Relaxed point defects in ZnAsCa2GaO3 (P4/nmm)

Each is one defect in a periodic cell, named by the atoms that it adds and removes. Nearby atoms may have rearranged, and its site needn't be the most stable one. Unless it was free, the lattice is the bulk crystal's, which may come from another functional.

O in place of one As atom (As15Ca32Ga16O49Zn16, charge +1), relaxed in r2SCAN:
128
Lattice="7.6965 7.6965 0 -7.6965 7.6965 0 0 0 15.4923" pbc="T T T"
Zn -2.882 2.889 0
Zn -4.805 4.815 0.009
Zn -0.966 4.805 0.009
Zn 2.892 4.805 0.009
Zn -2.891 6.732 0
Zn 0.963 6.717 0
Zn 4.815 6.732 0.001
Zn -0.98 8.658 0.012
Zn 2.906 8.658 0.011
Zn -2.89 10.585 0
Zn 0.962 10.601 0
Zn -0.966 12.512 0.009
O 0.963 0.962 0.907
As 0.964 4.713 1.615
As -2.885 4.814 1.617
As 4.808 4.811 1.615
As -2.985 8.655 1.62
As 0.965 8.661 1.62
As 4.909 8.658 1.621
As 0.965 12.603 1.617
Ca -0.967 6.731 3.15
Ca -0.967 10.59 3.149
Ca 2.892 10.59 3.149
Ca -0.986 2.909 3.154
Ca 2.908 2.91 3.154
Ca -4.786 6.715 3.156
Ca 2.891 6.728 3.15
Ca 6.712 6.713 3.156
O -0.947 0.96 4.512
O 0.958 2.87 4.512
O -6.731 6.753 4.517
O -4.828 8.664 4.521
O -2.884 2.888 4.603
O -4.809 4.809 4.598
O -0.963 4.815 4.6
O 2.886 4.807 4.603
O -2.888 6.736 4.601
O 0.966 6.728 4.596
O 4.805 6.734 4.599
O -0.968 8.657 4.596
O 2.894 8.663 4.598
O -2.883 10.585 4.595
O 0.96 10.592 4.593
O -0.962 12.51 4.603
Ga 0.961 0.963 4.946
Ga -2.885 4.812 4.935
Ga 0.962 4.793 4.928
Ga 4.81 4.811 4.935
Ga -2.902 8.661 4.928
Ga 0.963 8.66 4.934
Ga 4.828 8.66 4.929
Ga 0.962 12.527 4.929
Ca -0.971 2.902 6.509
Ca -4.787 6.713 6.505
Ca -0.955 6.74 6.484
Ca 2.888 6.738 6.483
Ca 6.718 6.723 6.505
Ca -4.786 10.601 6.508
Ca -0.96 10.585 6.486
Ca 2.889 10.59 6.485
O 0.946 0.979 6.793
O 0.957 4.744 6.788
O -2.895 4.821 6.795
O 4.807 4.813 6.795
O 4.872 8.646 6.789
O -2.943 8.66 6.788
O 0.958 8.665 6.794
O 0.969 12.556 6.789
O -0.975 2.903 8.71
O 2.898 2.897 8.709
O -4.799 6.728 8.707
O -0.961 6.729 8.701
O 2.893 6.729 8.7
O -0.958 10.588 8.703
O 2.897 10.58 8.702
O -0.969 14.411 8.707
Ca -2.887 4.802 9.022
Ca 0.958 4.799 9.017
Ca -6.736 8.651 9.028
Ca -2.899 8.657 9.017
Ca 0.96 8.652 9.019
Ca 4.814 8.657 9.017
Ca -2.888 12.499 9.022
Ca 0.957 12.514 9.017
Ga -0.967 2.889 10.571
Ga -4.807 6.729 10.568
Ga -0.961 6.733 10.564
Ga 2.886 6.732 10.564
Ga -4.806 10.585 10.57
Ga -0.961 10.581 10.565
Ga 2.888 10.58 10.565
Ga -0.965 14.423 10.569
O 0.962 2.884 10.893
O -0.962 4.812 10.918
O 2.887 4.81 10.918
O -6.734 6.733 10.896
O -2.884 6.734 10.911
O 0.963 6.734 10.906
O 4.809 6.732 10.911
O -4.81 8.657 10.897
O -0.96 8.657 10.908
O 2.886 8.656 10.908
O 6.735 8.656 10.892
O -2.884 10.58 10.913
O 0.964 10.58 10.903
O 4.809 10.581 10.918
O -0.96 12.502 10.92
O 2.887 12.503 10.914
Ca -6.734 8.657 12.341
Ca -2.887 4.81 12.359
Ca 0.962 4.811 12.352
Ca -2.883 8.657 12.352
Ca 0.963 8.657 12.354
Ca 4.809 8.656 12.351
Ca -2.884 12.504 12.359
Ca 0.963 12.503 12.353
As -0.958 2.879 13.887
As -4.81 6.74 13.887
As -0.96 6.738 13.911
As 2.885 6.738 13.909
As 6.732 6.742 13.884
As -4.813 10.577 13.888
As -0.958 10.576 13.91
As 2.879 10.576 13.911
Zn -0.922 0.962 15.481
Zn 0.963 2.848 15.456
Zn -6.734 6.774 15.457
Zn -4.849 8.658 15.48

O in place of one Ca atom (As16Ca31Ga16O49Zn16, charge -2), loosely relaxed in r2SCAN:
128
Lattice="7.6965 7.6965 0 -7.6965 7.6965 0 0 0 15.4923" pbc="T T T"
Zn -4.773 4.842 0.004
Zn 2.899 4.807 0.003
Zn 4.859 6.584 0.014
Zn 1.008 6.765 0.003
Zn -2.918 10.596 0.008
Zn 1.036 10.588 0.043
Zn -0.956 4.956 0.051
Zn -0.949 8.747 0.065
Zn -0.952 12.432 0.41
As -6.744 8.606 1.504
As 4.861 8.603 1.528
As 0.985 4.799 1.632
As -2.935 8.642 1.605
As 1.025 8.655 1.634
As -2.881 4.826 1.663
As 1.068 12.47 1.746
As 4.737 4.766 1.769
Ca -0.934 2.872 3.136
Ca -0.956 6.74 3.12
Ca 2.904 6.734 3.148
Ca -0.941 10.549 3.15
Ca -0.93 14.416 3.148
Ca -4.815 6.747 3.163
Ca -4.848 10.543 3.157
Ca 2.926 10.542 3.151
O -0.935 0.947 4.502
O -4.789 4.796 4.517
O 2.875 4.806 4.549
O 0.971 6.744 4.518
O -0.951 8.651 4.537
O -2.895 10.558 4.533
O -2.855 2.87 4.572
O -0.955 4.824 4.641
O -2.89 6.744 4.619
O 4.844 6.722 4.635
O 0.995 10.549 4.633
O 0.967 14.423 4.647
O 0.953 2.885 4.681
O 2.927 8.634 4.696
O -4.834 8.656 4.707
O -0.938 12.463 4.685
Ga -2.872 4.806 4.906
Ga 0.97 4.822 4.932
Ga -2.876 8.649 4.921
Ga 0.986 8.639 4.928
Ga 4.849 8.652 4.941
Ga -2.882 12.481 4.888
Ga 0.987 12.485 4.928
Ga 0.952 0.952 5.026
Ca -0.984 2.803 6.505
Ca -4.787 6.574 6.485
Ca 2.869 6.612 6.482
Ca -0.864 6.812 6.49
Ca 6.73 6.825 6.481
Ca -0.986 10.454 6.466
Ca -4.69 10.632 6.473
Ca 2.916 10.7 6.483
O 4.634 4.71 6.744
O -3.072 4.781 6.76
O 1.059 5.017 6.783
O 0.816 8.561 6.784
O 5.046 8.692 6.793
O -2.731 8.781 6.768
O 1.206 12.472 6.786
O 0.732 0.941 6.88
O -1.015 3.377 8.613
O -4.535 6.832 8.646
O -1.104 13.979 8.586
O -1.007 6.737 8.725
O 2.995 6.849 8.696
O 2.85 10.332 8.674
O -4.676 10.549 8.66
O -0.862 10.555 8.688
Ca 0.854 4.873 9.006
Ca -2.787 4.962 8.987
Ca 4.655 8.643 8.986
Ca -2.939 8.652 8.991
Ca 1.005 8.693 9.009
Ca 0.787 12.432 8.978
Ca -2.89 12.456 8.971
Ca -6.601 8.701 9.165
O 6.665 8.677 10.294
Ga -0.951 2.926 10.423
Ga -0.959 14.427 10.391
Ga 2.877 2.881 10.531
Ga -4.803 6.763 10.5
Ga 2.925 10.586 10.525
O 0.96 14.315 10.533
O 0.957 3.032 10.621
Ga -0.961 6.778 10.608
Ga 2.936 6.751 10.569
Ga -0.957 10.569 10.562
O -4.752 4.811 10.785
O 2.935 4.833 10.843
O 0.997 6.766 10.837
O -4.747 8.67 10.758
O -2.849 2.914 10.875
O -2.873 10.574 10.894
O 1.003 10.577 10.887
O -0.951 12.458 10.892
O -0.958 4.881 10.976
O -2.879 6.767 10.972
O 4.877 6.754 10.957
O -0.933 8.681 10.97
O 2.937 8.662 10.967
Ca 1.01 12.556 12.215
Ca -2.874 4.848 12.333
Ca 0.983 4.792 12.279
Ca -2.966 8.682 12.332
Ca 4.956 8.718 12.292
Ca -2.874 12.486 12.293
Ca 1.018 8.688 12.354
O 6.566 8.091 13.72
As 2.903 2.92 13.86
As -0.944 3.169 13.889
As -4.826 6.723 13.864
As 2.931 6.726 13.89
As -0.932 6.894 13.934
As 2.9 10.613 13.889
As -0.946 13.956 13.903
As -0.916 10.752 14.007
Zn 0.981 2.944 15.407
Zn -4.852 8.664 15.381
Zn 2.95 8.662 15.449
Zn -0.938 1.225 15.462
Zn -2.857 2.966 15.462
Zn -2.908 6.76 15.468
Zn 0.947 14.31 15.457

O in place of one Ca atom (As16Ca31Ga16O49Zn16, charge -4), loosely relaxed in r2SCAN:
128
Lattice="7.6965 7.6965 0 -7.6965 7.6965 0 0 0 15.4923" pbc="T T T"
Zn -0.945 0.983 0.041
Zn -2.864 2.888 0.002
Zn 0.965 2.891 0.027
Zn -4.815 4.817 0.007
Zn -0.947 4.812 0.002
Zn 2.907 4.825 0.037
Zn -2.887 6.748 0.002
Zn 0.97 6.746 0.01
Zn -6.753 6.758 0.041
Zn -0.965 8.661 0.039
Zn -2.882 10.586 0.049
Zn 0.957 10.582 0.011
Zn -0.963 12.511 0.007
Zn 4.848 6.761 0.056
Zn -4.818 8.669 0.066
Zn 2.912 8.673 0.062
As -2.871 4.818 1.6
As 0.97 4.824 1.63
As -2.88 8.66 1.649
As 0.966 8.66 1.629
As 0.956 12.523 1.623
As 0.948 0.979 1.682
As 4.828 4.833 1.656
As 4.851 8.679 1.666
Ca -4.785 6.706 3.132
Ca 2.908 6.748 3.147
Ca -0.95 6.75 3.147
Ca 2.897 10.598 3.097
Ca 2.904 2.937 3.166
Ca -0.99 10.602 3.159
Ca -0.918 2.904 3.318
Ca 6.734 6.775 3.286
O -4.769 8.658 4.396
O 2.874 8.679 4.43
O -2.906 2.916 4.51
O -2.874 6.737 4.505
O 0.977 6.778 4.5
O 0.953 10.581 4.464
O 1.034 2.931 4.647
O -0.938 4.88 4.564
O 2.909 4.86 4.621
O -6.704 6.718 4.622
O -0.972 8.68 4.648
O -2.894 10.587 4.603
O -0.957 12.512 4.568
O 2.897 12.492 4.557
O 4.813 6.774 4.672
O -0.933 0.988 4.801
Ga -6.64 8.648 4.924
Ga -2.886 8.639 4.911
Ga 0.963 8.682 4.872
Ga 0.988 12.486 4.894
Ga -2.862 4.795 4.955
Ga 0.967 4.837 4.989
Ga 4.81 4.831 4.988
Ga 4.782 8.715 4.973
Ca -1.007 6.578 6.528
Ca -4.758 6.816 6.549
Ca 2.768 6.887 6.474
Ca -4.718 10.453 6.534
Ca -0.916 10.625 6.538
Ca 2.797 10.578 6.482
O -6.322 8.7 6.732
O 1.059 8.755 6.744
O 4.341 8.835 6.746
O 0.96 12.293 6.746
Ca -0.902 14.183 6.748
O -2.934 5.079 6.768
O 0.982 5.2 6.794
O -3.043 8.624 6.789
O -2.717 12.398 6.822
Ca -0.622 2.154 7.047
O 6.534 8.18 8.325
O 2.883 3.299 8.648
O -0.917 3.526 8.747
O -4.708 6.38 8.694
O 2.752 6.933 8.694
O -1.011 10.178 8.731
O 2.96 10.665 8.735
O -0.964 6.886 8.767
O -0.799 13.359 8.764
Ca 4.472 8.731 8.948
Ca -2.915 4.799 8.98
Ca 1.055 4.882 8.986
Ca -2.778 8.55 9.043
Ca 0.859 8.575 8.998
Ca 1.15 12.41 9.03
Ca -2.787 12.391 9.118
Ga 6.879 7.173 9.886
Ga 2.819 2.837 10.426
Ga -0.888 2.961 10.502
Ga -4.924 6.751 10.477
Ga 2.965 6.762 10.543
Ga -0.965 6.706 10.648
O 4.957 6.798 10.637
Ga -0.967 10.461 10.59
Ga 2.908 10.603 10.624
O 1.013 10.443 10.816
O -3.002 10.474 10.813
O 0.86 14.394 10.83
O -2.873 2.967 10.894
O -2.93 6.722 10.887
O 0.991 6.781 10.91
O -4.816 8.619 10.853
O -0.93 1.125 10.986
O 1.026 3.03 10.998
O 2.974 4.911 10.969
O 2.979 8.658 10.996
O 2.802 12.511 11.044
O -0.935 4.865 11.147
O -0.991 8.611 11.113
O -1.013 12.184 11.174
Ca 0.958 0.961 12.181
Ca -2.924 4.839 12.349
Ca -2.969 8.646 12.337
Ca 4.924 8.643 12.266
Ca -2.841 12.524 12.305
Ca 0.844 12.526 12.305
Ca 1.046 4.873 12.375
Ca 1.015 8.647 12.359
As -0.94 2.884 13.914
As -0.956 6.749 13.917
As -4.846 6.767 13.929
As 2.939 6.765 13.936
As 6.737 6.755 13.925
As -4.798 10.585 13.94
As -0.976 10.559 13.939
As 2.89 10.574 13.915

O in place of one Zn atom (As16Ca32Ga16O49Zn15, charge -2), loosely relaxed in r2SCAN:
128
Lattice="7.6965 7.6965 0 -7.6965 7.6965 0 0 0 15.4923" pbc="T T T"
Zn 1.117 2.746 0.008
Zn 0.945 10.58 0.018
Zn -0.892 0.976 0.08
Zn -1.016 8.486 0.069
As -2.876 4.951 1.512
As 0.941 4.79 1.57
As 4.795 5.042 1.551
As 0.974 8.646 1.609
As 4.778 8.768 1.57
As 0.949 12.523 1.577
As -2.912 8.076 1.652
As -6.646 8.641 1.659
O -2.997 9.966 1.742
Ca -0.929 2.863 3.101
Ca 2.874 6.751 3.126
Ca 6.734 6.772 3.114
Ca -4.765 10.563 3.088
Ca -1.098 10.552 3.06
Ca 2.849 10.603 3.11
Ca -4.864 6.678 3.19
Ca -0.916 6.659 3.2
O -2.846 2.89 4.518
O 2.889 4.782 4.481
O -0.995 8.585 4.508
O 6.72 8.637 4.53
O 2.85 12.43 4.549
O 0.937 2.881 4.613
O 4.738 6.77 4.618
O 0.84 10.574 4.566
O 1.014 6.731 4.654
O -4.802 8.677 4.724
O 2.857 8.751 4.714
O -2.856 10.57 4.68
O -1.002 12.581 4.67
O 0.974 14.415 4.671
O -0.955 4.832 4.787
O -2.952 6.671 4.789
Ga 0.959 0.96 4.932
Ga 4.787 4.821 4.925
Ga 0.925 8.668 4.928
Ga 4.793 8.683 4.926
Ga 0.914 12.476 4.932
Ga -2.903 4.761 4.992
Ga 0.985 4.787 4.961
Ga -2.892 8.615 4.98
Ca -0.963 2.744 6.474
Ca 2.915 2.991 6.474
Ca -4.844 6.541 6.489
Ca 2.889 6.611 6.474
Ca -0.966 6.861 6.489
Ca 6.702 6.865 6.461
Ca -0.99 10.467 6.472
Ca 2.827 10.653 6.493
O 0.72 0.958 6.795
O -3.174 4.668 6.836
O 1.244 4.795 6.811
O 4.572 4.841 6.786
O -2.634 8.673 6.831
O 0.715 8.674 6.792
O 5.009 8.692 6.785
O 1.127 12.453 6.798
O -0.959 3.087 8.679
O -0.976 6.452 8.675
O -4.822 6.946 8.68
O 2.908 6.974 8.677
O 2.841 10.266 8.68
O -4.79 10.352 8.684
O -1.003 10.848 8.675
O -1.028 14.211 8.678
Ca -2.778 4.777 9.018
Ca 0.835 4.782 9.004
Ca -3.04 8.628 9.016
Ca 1.068 8.625 8.998
Ca -6.604 8.652 9
Ca 4.685 8.65 8.991
Ca -2.802 12.516 8.993
Ca 0.795 12.51 9.005
Ga -0.97 2.873 10.54
Ga -0.98 6.701 10.537
Ga 2.879 6.74 10.535
Ga 6.706 6.724 10.544
Ga 2.855 10.545 10.525
Ga -0.999 10.575 10.52
Ga -4.832 6.707 10.552
Ga -4.81 10.572 10.55
O 2.883 4.813 10.727
O -0.998 8.638 10.717
O 2.847 12.463 10.678
O 0.961 2.874 10.839
O 0.951 6.724 10.816
O 6.721 8.652 10.778
O 4.789 10.569 10.84
O 0.931 14.414 10.804
O -2.902 6.692 10.857
O 4.793 6.736 10.895
O -4.817 8.643 10.932
O -2.897 10.57 10.901
O 0.918 10.553 10.863
O -0.97 4.78 10.968
O 2.864 8.648 10.993
O -0.989 12.496 10.979
Ca -2.923 4.779 12.334
Ca 0.979 4.783 12.335
Ca 0.921 8.642 12.326
Ca -6.731 8.651 12.342
Ca 0.939 12.473 12.326
Ca 4.778 4.801 12.361
Ca -2.932 8.642 12.36
Ca 4.811 8.66 12.354
As -4.914 6.696 13.67
As -0.928 6.702 13.771
As 2.854 6.762 13.838
As -4.824 10.567 13.829
As -0.932 2.838 13.885
As 2.858 10.573 13.858
As -0.933 14.442 13.873
As -1.004 10.481 13.985
Zn -3.055 6.841 15.107
Zn -2.886 2.954 15.447
Zn -0.946 4.799 15.431
Zn 2.875 4.829 15.439
Zn -4.841 4.853 15.427
Zn 4.814 6.857 15.412
Zn -3.002 10.667 15.409
Zn 0.952 6.722 15.474
Zn -6.58 6.876 15.472
Zn 2.863 8.682 15.459
Zn -0.976 12.543 15.49

O in place of one Ga atom (As16Ca32Ga15O49Zn16, charge -3), loosely relaxed in r2SCAN:
128
Lattice="7.6965 7.6965 0 -7.6965 7.6965 0 0 0 15.4923" pbc="T T T"
Zn -2.892 2.909 0.031
Zn -4.799 4.81 0.014
Zn 2.893 4.809 0.015
Zn -2.9 6.714 0.009
Zn 0.955 6.725 0.014
Zn 4.802 6.715 0.012
Zn -0.984 8.659 0.021
Zn 2.893 8.657 0.009
Zn -2.905 10.609 0.008
Zn 0.955 10.587 0.009
Zn -0.992 12.507 0.041
Zn -0.991 4.805 0.051
As 0.957 0.962 0.953
As 0.961 4.732 1.594
As -2.914 4.822 1.617
As 4.784 4.811 1.606
As -2.951 8.663 1.597
As 0.958 8.658 1.592
As 4.869 8.657 1.59
As 0.961 12.568 1.594
O 0.958 0.976 2.747
Ca -1.041 6.688 3.179
Ca 2.895 6.742 3.161
Ca -1.055 10.632 3.168
Ca 2.921 10.578 3.173
Ca -0.71 2.684 3.396
Ca 2.709 2.77 3.411
Ca -4.989 6.882 3.363
Ca -0.748 14.605 3.384
O 0.911 6.799 4.445
O 0.909 10.533 4.423
O -2.845 2.854 4.482
O 4.802 6.766 4.476
O -1.029 8.662 4.499
O -0.962 4.829 4.606
O 2.889 4.926 4.605
O -0.982 12.488 4.603
O -2.902 6.664 4.726
O -4.668 8.648 4.717
O 2.859 8.675 4.687
O -2.903 10.652 4.709
O 2.914 12.38 4.664
O 6.657 8.65 4.847
O 1.008 14.227 4.841
O 0.975 3.071 4.945
Ga 0.925 8.666 4.915
Ga -2.866 4.754 4.986
Ga 4.814 4.872 5.004
Ga 4.795 8.645 4.985
Ga -2.853 8.67 5.003
Ga 0.96 12.384 5.013
Ga 0.971 4.929 5.054
Ca -0.949 2.75 6.464
Ca 2.978 6.691 6.527
Ca -0.934 6.804 6.514
Ca -4.97 6.951 6.454
Ca -5.096 10.167 6.487
Ca -0.944 10.566 6.509
Ca 2.979 10.609 6.528
Ca -0.639 14.727 6.484
O -2.806 4.459 6.835
O 4.804 5.134 6.838
O 0.701 8.692 6.773
O 0.952 5.329 6.875
O -2.816 8.646 6.871
O 4.724 8.745 6.863
O 0.95 12.077 6.855
O -6.545 8.504 7.076
O -0.695 2.911 8.717
O 2.862 3.145 8.687
O -4.763 6.386 8.697
O -1.169 6.748 8.735
O 2.839 7.004 8.746
O -1.154 10.599 8.736
O -0.756 14.378 8.736
O 2.81 10.361 8.753
Ca 0.978 4.762 8.984
Ca -2.864 4.884 8.974
Ca -2.781 8.663 9.038
Ca 1.032 8.674 8.97
Ca 4.649 8.653 9.034
Ca -2.87 12.439 8.956
Ca 0.972 12.54 8.988
Ca 0.87 0.956 9.159
Ga 2.878 2.92 10.533
Ga -4.806 6.683 10.534
Ga -0.932 2.891 10.561
Ga -0.99 6.734 10.578
Ga 2.863 6.771 10.586
Ga -0.995 10.59 10.585
Ga 2.866 10.556 10.595
Ga -0.949 14.414 10.573
O -4.781 8.646 10.708
O -2.859 2.866 10.79
O 4.819 6.756 10.822
O -0.933 0.957 10.927
O -0.939 4.811 10.9
O 2.844 4.885 10.907
O 0.916 6.794 10.884
O -1.045 8.664 10.924
O 0.913 10.537 10.887
O -2.93 10.616 10.944
O -0.958 12.502 10.938
O 1 2.875 11.005
O -6.695 6.729 10.974
O -2.914 6.694 10.964
O 2.859 12.429 10.963
O 2.891 8.667 11.076
Ca -2.894 4.78 12.329
Ca 0.956 4.843 12.342
Ca 4.786 4.839 12.323
Ca -2.924 8.656 12.332
Ca 4.839 8.66 12.342
Ca -6.71 8.647 12.375
Ca 0.914 8.663 12.376
Ca 0.954 12.475 12.354
As -1.036 2.946 13.78
As -4.756 6.684 13.774
As 6.665 6.676 13.778
As -4.755 10.634 13.765
As -0.974 6.725 13.896
As 2.878 6.728 13.883
As -0.979 10.586 13.894
As 2.887 10.584 13.89
Zn 0.958 3.052 15.249
Zn -4.639 8.659 15.292
Zn 6.556 8.658 15.282
Zn 0.956 14.26 15.267

O in place of one Ga atom (As16Ca32Ga15O49Zn16, charge -5), loosely relaxed in r2SCAN:
128
Lattice="7.6965 7.6965 0 -7.6965 7.6965 0 0 0 15.4923" pbc="T T T"
Zn -6.735 6.739 0.001
As -2.894 4.807 1.542
As -2.878 8.661 1.533
As 0.95 8.656 1.521
As 4.855 8.658 1.532
As -2.901 12.483 1.517
As 0.985 4.786 1.55
As -6.714 8.677 1.588
As 0.975 12.506 1.562
Ca -1.007 6.675 3.1
Ca 2.98 6.75 3.07
Ca -1.002 10.581 3.091
Ca 2.919 10.583 3.106
Ca -4.861 6.816 3.275
Ca 6.872 6.889 3.302
Ca -0.728 2.803 3.411
Ca -4.789 10.582 3.39
O 0.989 6.785 4.203
O -2.842 2.888 4.417
O -0.967 8.603 4.444
O 0.92 10.541 4.407
O -0.963 12.512 4.382
O 4.851 6.806 4.462
O 2.881 8.687 4.472
O -0.935 4.858 4.61
O 3.026 4.963 4.581
O -2.894 6.648 4.575
O -4.624 8.647 4.619
O 1.028 14.236 4.58
O 1.086 3.148 4.695
O -2.767 10.622 4.668
O 2.917 12.368 4.655
Ga 0.959 8.608 4.834
Ga -2.86 4.753 4.895
Ga 4.809 8.683 4.93
O 6.679 8.701 4.877
Ga 0.941 12.412 4.855
Ga -2.796 12.555 4.95
Ga 1.05 4.976 4.986
Ga -2.82 8.657 4.962
Ca -4.89 6.641 6.403
Ca 3.112 6.732 6.443
Ca -0.568 14.561 6.439
Ca -1.067 6.67 6.471
Ca -5.376 9.946 6.515
Ca 2.792 10.513 6.47
Ca -0.93 10.56 6.466
Ca -1.125 2.849 6.577
O 1.054 5.721 6.671
O 0.935 8.869 6.698
O 0.87 12.29 6.746
O -2.764 4.668 6.758
O -2.56 8.528 6.801
O 4.423 8.777 6.767
O -2.568 12.814 6.76
O -6.42 8.002 7.13
O 0.711 3.059 7.722
O -4.229 10.606 8.598
Ca 1.028 4.939 8.726
O -4.649 6.21 8.655
O -1.013 6.508 8.703
O 3.03 6.631 8.705
O 6.511 7.006 8.698
O -0.892 10.457 8.717
O -1.65 2.646 8.842
O 2.678 10.573 8.764
Ca 0.543 1.18 8.946
Ca 4.828 4.849 8.885
Ca 0.931 8.77 8.943
Ca -2.865 4.756 8.952
Ca 4.652 8.55 8.961
Ca -2.778 8.776 8.96
Ca 1.116 12.456 8.954
Ga -4.803 6.695 10.424
Ga -4.782 10.555 10.363
Ga -0.991 6.642 10.543
Ga 6.696 6.77 10.524
Ga -1.135 2.847 10.605
Ga 2.877 6.668 10.561
Ga -0.966 10.585 10.576
Ga 2.848 10.569 10.634
O -4.761 8.621 10.723
O 0.962 2.829 10.758
O -0.938 8.575 10.82
O 2.795 8.603 10.836
O -0.977 12.537 10.775
O 0.952 14.438 10.787
O 2.921 4.734 10.878
O 0.95 6.621 10.859
O -2.902 6.688 10.941
O -1.048 4.72 10.971
O 4.779 6.729 11.002
O -2.828 10.527 11.006
O 0.911 10.564 10.995
O 2.82 12.486 11.013
O 6.704 8.659 11.077
O 4.676 10.54 11.172
Ca 0.959 4.692 12.22
Ca -6.683 8.65 12.235
Ca -2.89 8.607 12.291
Ca 0.925 8.58 12.298
Ca -2.894 12.467 12.309
Ca 0.922 12.539 12.315
Ca -2.957 4.812 12.397
Ca 4.761 8.604 12.411
As -0.949 2.869 13.844
As -0.958 6.698 13.826
As 2.862 6.695 13.825
As -4.828 10.534 13.804
As -0.961 10.576 13.808
As -4.841 6.743 13.85
As 2.853 10.555 13.852
As -0.941 14.406 13.851
Zn 0.968 2.875 15.449
Zn 2.875 4.767 15.432
Zn -2.891 6.726 15.433
Zn 4.809 6.724 15.433
Zn -0.963 8.647 15.425
Zn -2.892 10.572 15.392
Zn 0.951 10.582 15.438
Zn 4.811 10.577 15.434
Zn -0.927 0.954 15.458
Zn -0.947 4.784 15.48
Zn 0.959 6.713 15.45
Zn 2.887 8.641 15.47
Zn -4.813 8.659 15.488
Zn -0.955 12.496 15.483
Zn 2.874 12.502 15.464

As in place of one O atom (As17Ca32Ga16O47Zn16, charge -1), loosely relaxed in r2SCAN:
128
Lattice="7.6965 7.6965 0 -7.6965 7.6965 0 0 0 15.4923" pbc="T T T"
Zn 0.963 6.745 -0.001
Zn -4.807 8.659 0.003
Zn -0.949 8.657 0.007
Zn 2.874 8.658 0.006
Zn 6.732 8.658 0.003
Zn 0.963 10.573 -0.001
As 0.963 0.963 1.571
As -2.886 4.812 1.569
As 0.965 4.827 1.581
As 4.81 4.812 1.568
As -2.868 8.658 1.573
As 0.963 8.659 1.625
As 4.792 8.657 1.572
As 0.965 12.492 1.582
Ca -0.986 2.911 3.091
Ca 2.912 2.911 3.093
Ca -4.788 6.717 3.095
Ca -0.961 6.736 3.138
Ca 2.887 6.737 3.138
Ca 6.714 6.717 3.094
Ca -0.961 10.582 3.136
Ca 2.885 10.582 3.137
O 0.962 2.942 4.336
O -4.759 8.664 4.346
O 6.686 8.662 4.345
O 0.965 14.388 4.351
O -0.971 4.826 4.588
O 2.897 4.823 4.594
O -2.877 6.728 4.586
O 0.965 6.733 4.562
O 4.798 6.73 4.584
O -0.963 8.656 4.571
O 2.888 8.66 4.574
O -2.868 10.592 4.579
O 0.96 10.584 4.574
O 4.797 10.592 4.576
O -0.967 12.499 4.574
O 2.891 12.495 4.584
Ga 0.962 0.971 4.723
Ga -2.888 4.812 4.903
Ga 0.963 4.781 4.897
Ga -2.916 8.66 4.895
Ga 0.962 8.659 4.907
Ga 4.843 8.661 4.895
Ga -2.881 12.51 4.902
Ga 0.961 12.54 4.891
Ca -1.067 2.995 6.547
Ca -4.718 6.63 6.545
Ca -0.94 6.75 6.459
Ca 2.873 6.752 6.457
Ca -0.948 10.572 6.46
Ca 2.881 10.57 6.458
Ca -4.691 10.682 6.544
Ca -1.052 14.329 6.547
O -2.897 4.798 6.766
O 0.954 4.866 6.767
O 0.959 8.648 6.784
O -2.846 8.671 6.766
O 4.768 8.671 6.766
O -2.867 12.502 6.766
O 0.953 12.479 6.764
As 0.963 0.981 6.98
O -0.994 6.711 8.702
O 2.943 6.722 8.702
O -0.97 10.596 8.705
O 2.889 10.614 8.703
O -1.165 3.131 8.769
O -4.598 6.506 8.768
O 6.501 6.537 8.772
O -4.577 10.807 8.765
Ca -2.893 4.806 8.992
Ca 0.946 4.779 8.991
Ca 4.813 4.813 8.991
Ca 4.816 8.62 8.993
Ca -2.893 8.653 8.994
Ca 0.957 8.657 9.026
Ca 0.979 12.494 8.995
Ca -6.739 8.646 9.521
Ga -1.018 2.94 10.607
Ga -4.757 6.675 10.608
Ga -0.971 6.722 10.569
Ga 2.895 6.721 10.569
Ga -4.753 10.635 10.602
Ga -0.969 10.585 10.572
Ga 2.894 10.585 10.571
Ga -1.016 14.373 10.613
O 0.965 2.895 10.873
O 0.964 6.737 10.854
O -4.8 8.655 10.879
O -0.953 8.653 10.875
O 2.879 8.655 10.872
O 6.725 8.66 10.888
O 0.962 10.57 10.875
O 0.961 14.415 10.885
O -0.956 4.831 11.023
O 2.885 4.829 11.015
O -2.865 6.738 11.012
O 4.79 6.739 11.022
O -2.861 10.571 11.014
O 4.787 10.576 11.007
O -0.956 12.48 11.007
O 2.879 12.48 11.017
Ca 0.963 8.653 12.331
Ca -2.887 4.808 12.411
Ca 0.965 4.833 12.371
Ca -2.86 8.655 12.375
Ca 4.785 8.659 12.375
Ca -2.885 12.502 12.411
Ca 0.961 12.477 12.375
Ca 0.962 0.962 12.499
As -0.956 2.885 13.873
As 2.88 2.885 13.87
As -4.817 6.735 13.87
As -0.942 6.746 13.879
As 2.866 6.747 13.877
As -0.943 10.568 13.881
As 2.868 10.569 13.879
As -0.955 14.429 13.871
Zn 0.963 2.89 15.488
Zn -0.954 4.818 15.486
Zn 2.879 4.819 15.482
Zn -2.88 6.743 15.453
Zn 4.804 6.743 15.451
Zn -2.88 10.574 15.455
Zn 4.803 10.575 15.456
Zn -0.953 12.498 15.486
Zn 2.879 12.499 15.483
Zn 0.963 14.428 15.489
